Relaxed structures: I4/mmm Ba2ZrS4(001) on R-3 CrI3(0001)

5 cells of Ba2ZrS4(001) on 3 of CrI3(0001), with [1-10] along [11-20]; the film is strained by +2.1% and −1.7% in the plane and +0.1% along its normal. The learned potential PET-MAD placed the film on the substrate, for up to three pairs of terminations. DFT then relaxed up to 6 Å on each side of the interface, with the rest of the substrate held and the rest of the film rigid, and the same atoms of each slab alone.

The interface (30 Ba, 24 Cr, 72 I, 60 S and 15 Zr atoms), relaxed in r2SCAN+rVV10:
201
Lattice="6.8912 0 0 -3.4456 17.9038 0 0 0 60.48" pbc="T T F"
I 2.23 0.103 6.622
I 5.687 1.88 6.622
I 2.42 3.985 6.622
I 5.676 6.071 6.622
I 2.241 7.848 6.622
I -1.026 9.953 6.622
I 2.23 12.039 6.622
I -1.204 13.816 6.622
I 2.42 15.921 6.622
Cr 0 0 8.19
Cr 3.446 1.989 8.179
Cr 3.446 5.968 8.19
Cr 0 7.957 8.179
Cr 0 11.936 8.19
Cr 3.446 13.925 8.179
I 4.65 0.11 9.747
I 1.216 1.886 9.747
I 4.471 3.972 9.747
I 1.204 6.077 9.747
I 4.661 7.854 9.747
I 1.026 9.94 9.747
I -2.241 12.045 9.747
I 1.216 13.822 9.747
I -2.42 15.908 9.747
I 5.865 1.996 13.284
I 2.23 4.082 13.284
I 5.687 5.858 13.284
I 2.42 7.964 13.284
I -1.215 10.05 13.284
I 2.241 11.826 13.284
I -1.026 13.932 13.284
I 2.23 16.017 13.284
I -1.204 17.794 13.284
Cr 0 0 14.841
Cr 3.446 5.968 14.841
Cr 0 11.936 14.841
Cr 0 3.979 14.852
Cr 3.446 9.947 14.852
Cr 0 15.915 14.852
I 1.026 1.983 16.409
I 4.65 4.088 16.409
I 1.216 5.865 16.409
I 4.471 7.951 16.409
I 1.204 10.056 16.409
I -2.23 11.833 16.409
I 1.026 13.919 16.409
I -2.241 16.024 16.409
I 1.216 17.801 16.409
I 2.42 0.006 19.946
I 5.676 2.092 19.946
I 2.241 3.869 19.946
I -1.026 5.974 19.946
I 2.23 8.06 19.946
I -1.204 9.837 19.946
I 2.42 11.942 19.946
I -1.215 14.028 19.946
I 2.241 15.805 19.946
Cr 3.446 1.989 21.514
Cr 0 3.979 21.503
Cr 0 7.957 21.514
Cr 3.446 9.947 21.503
Cr 3.446 13.925 21.514
Cr 0 15.915 21.503
I 1.204 2.099 23.071
I 4.661 3.876 23.071
I 1.026 5.962 23.071
I 4.65 8.067 23.071
I 1.216 9.844 23.071
I 4.471 11.929 23.071
I 1.204 14.035 23.071
I -2.23 15.811 23.071
I 1.026 17.897 23.071
I 2.213 0.105 26.614
I 5.693 1.865 26.603
I 2.399 3.984 26.607
I 5.688 6.083 26.599
I 2.227 7.86 26.616
I -1.019 9.952 26.623
I 2.24 12.034 26.614
I -1.195 13.823 26.618
I 2.426 15.917 26.621
Cr 3.445 1.99 28.15
Cr 3.446 5.972 28.151
Cr 0.001 7.957 28.189
Cr 0.006 11.94 28.182
Cr 3.45 13.918 28.174
Cr 3.445 17.9 28.199
I 4.634 0.121 29.741
I 4.496 3.982 29.691
I 4.63 7.858 29.725
I 1.249 1.852 29.798
I 1.245 6.09 29.792
I 1.034 9.95 29.77
I -2.237 12.017 29.756
I 1.215 13.839 29.763
I -2.416 15.899 29.773
S 2.858 3.702 32.946
S 3.001 10.742 32.921
S -0.5 14.812 32.918
S 6.517 0.228 32.961
S -0.382 7.538 32.951
Ba 2.961 0.259 33.314
Ba -0.394 3.721 33.308
Ba 2.969 7.471 33.298
Ba -0.437 10.823 33.279
Ba 3.036 14.766 33.269
S 4.742 5.591 35.4
S -2.147 12.758 35.391
S 1.302 12.803 35.361
Zr -0.444 14.572 35.446
Zr 6.446 0.244 35.511
S 4.723 2.035 35.483
Zr 2.997 3.826 35.473
S 1.288 5.629 35.485
Zr -0.446 7.408 35.482
Zr 3 10.985 35.454
S 1.274 16.369 35.524
S 1.269 2.033 35.571
S 1.256 9.218 35.58
S 4.704 9.174 35.554
S -2.181 16.351 35.574
Ba 2.996 0.245 37.738
Ba -0.45 3.826 37.738
Ba 2.996 7.406 37.738
Ba -0.45 10.987 37.738
Ba 2.996 14.568 37.738
S 6.441 0.245 38.081
S 2.996 3.826 38.081
S -0.45 7.406 38.081
S 2.996 10.987 38.081
S -0.45 14.568 38.081
S 2.996 0.245 40.807
S -0.45 3.826 40.807
S 2.996 7.406 40.807
S -0.45 10.987 40.807
S 2.996 14.568 40.807
Ba 6.441 0.245 41.151
Ba 2.996 3.826 41.151
Ba -0.45 7.406 41.151
Ba 2.996 10.987 41.151
Ba -0.45 14.568 41.151
Zr 2.996 0.245 43.389
S 1.273 2.035 43.389
S 4.718 2.035 43.389
Zr -0.45 3.826 43.389
S 1.273 5.616 43.389
S 4.718 5.616 43.389
Zr 2.996 7.406 43.389
S 1.273 9.197 43.389
S 4.718 9.197 43.389
Zr -0.45 10.987 43.389
S -2.173 12.778 43.389
S 1.273 12.778 43.389
Zr 2.996 14.568 43.389
S -2.173 16.358 43.389
S 1.273 16.358 43.389
Ba 6.441 0.245 45.628
Ba 2.996 3.826 45.628
Ba -0.45 7.406 45.628
Ba 2.996 10.987 45.628
Ba -0.45 14.568 45.628
S 2.996 0.245 45.971
S -0.45 3.826 45.971
S 2.996 7.406 45.971
S -0.45 10.987 45.971
S 2.996 14.568 45.971
S 6.441 0.245 48.697
S 2.996 3.826 48.697
S -0.45 7.406 48.697
S 2.996 10.987 48.697
S -0.45 14.568 48.697
Ba 2.996 0.245 49.041
Ba -0.45 3.826 49.041
Ba 2.996 7.406 49.041
Ba -0.45 10.987 49.041
Ba 2.996 14.568 49.041
Zr 6.445 0.247 51.31
S 1.274 2.034 51.275
S 4.716 2.032 51.274
Zr 2.999 3.827 51.31
S 1.271 5.613 51.274
S 4.719 5.614 51.275
Zr -0.446 7.408 51.31
S 1.274 9.195 51.275
S 4.716 9.194 51.274
Zr 2.999 10.989 51.31
S -2.172 12.776 51.275
S 1.271 12.774 51.274
Zr -0.446 14.57 51.31
S -2.175 16.355 51.274
S 1.274 16.357 51.275
Ba 3.003 0.243 53.409
Ba -0.443 3.824 53.409
Ba 3.003 7.405 53.409
Ba -0.443 10.986 53.409
Ba 3.003 14.566 53.409
S 6.437 0.238 53.847
S 2.992 3.818 53.847
S -0.454 7.399 53.847
S 2.992 10.98 53.847
S -0.454 14.561 53.847

The strained slab of I4/mmm Ba2ZrS4(001) alone (30 Ba, 60 S and 15 Zr atoms), relaxed in r2SCAN+rVV10:
105
Lattice="6.8912 0 0 -3.4456 17.9038 0 0 0 34.56" pbc="T T F"
S 6.438 0.12 6.808
S 3.009 3.97 6.817
S -0.454 7.231 6.814
S 3.007 11.157 6.809
S -0.447 14.553 6.826
Ba 3.006 0.141 7.24
Ba -0.451 3.934 7.239
Ba 3.006 7.27 7.237
Ba -0.45 11.131 7.237
Ba 3.001 14.56 7.246
Zr 6.446 0.243 9.336
S 1.281 2.031 9.33
S 4.721 2.033 9.338
Zr -0.445 7.408 9.349
S 1.277 9.199 9.312
S 4.726 9.201 9.319
Zr 3 10.99 9.335
Zr 3 3.825 9.358
S -2.166 12.782 9.436
S 1.273 12.78 9.432
Zr -0.446 14.569 9.385
S -2.164 16.358 9.418
S 1.275 16.356 9.421
S 1.275 5.613 9.453
S 4.72 5.617 9.46
Ba 3 0.247 11.63
Ba -0.445 3.827 11.63
Ba 3 7.408 11.63
Ba -0.445 10.989 11.63
Ba 3 14.57 11.63
S 6.446 0.247 11.973
S 3 3.827 11.973
S -0.445 7.408 11.973
S 3 10.989 11.973
S -0.445 14.57 11.973
S 3 0.247 14.7
S -0.445 3.827 14.7
S 3 7.408 14.7
S -0.445 10.989 14.7
S 3 14.57 14.7
Ba 6.446 0.247 15.043
Ba 3 3.827 15.043
Ba -0.445 7.408 15.043
Ba 3 10.989 15.043
Ba -0.445 14.57 15.043
Zr 3 0.247 17.281
S 1.277 2.037 17.281
S 4.723 2.037 17.281
Zr -0.445 3.827 17.281
S 1.277 5.618 17.281
S 4.723 5.618 17.281
Zr 3 7.408 17.281
S 1.277 9.199 17.281
S 4.723 9.199 17.281
Zr -0.445 10.989 17.281
S -2.168 12.779 17.281
S 1.277 12.779 17.281
Zr 3 14.57 17.281
S -2.168 16.36 17.281
S 1.277 16.36 17.281
Ba 6.446 0.247 19.52
Ba 3 3.827 19.52
Ba -0.445 7.408 19.52
Ba 3 10.989 19.52
Ba -0.445 14.57 19.52
S 3 0.247 19.863
S -0.445 3.827 19.863
S 3 7.408 19.863
S -0.445 10.989 19.863
S 3 14.57 19.863
S 6.446 0.247 22.589
S 3 3.827 22.589
S -0.445 7.408 22.589
S 3 10.989 22.589
S -0.445 14.57 22.589
Ba 3 0.247 22.933
Ba -0.445 3.827 22.933
Ba 3 7.408 22.933
Ba -0.445 10.989 22.933
Ba 3 14.57 22.933
Zr 6.449 0.248 25.202
S 1.278 2.035 25.167
S 4.721 2.034 25.166
Zr 3.004 3.829 25.202
S 1.275 5.615 25.166
S 4.723 5.616 25.167
Zr -0.442 7.41 25.202
S 1.278 9.197 25.167
S 4.721 9.195 25.166
Zr 3.004 10.991 25.202
S -2.168 12.778 25.167
S 1.275 12.776 25.166
Zr -0.442 14.571 25.202
S -2.17 16.357 25.166
S 1.278 16.358 25.167
Ba 3.007 0.245 27.301
Ba -0.438 3.826 27.301
Ba 3.007 7.407 27.301
Ba -0.438 10.987 27.301
Ba 3.007 14.568 27.301
S 6.442 0.239 27.739
S 2.996 3.82 27.739
S -0.45 7.401 27.739
S 2.996 10.982 27.739
S -0.45 14.562 27.739
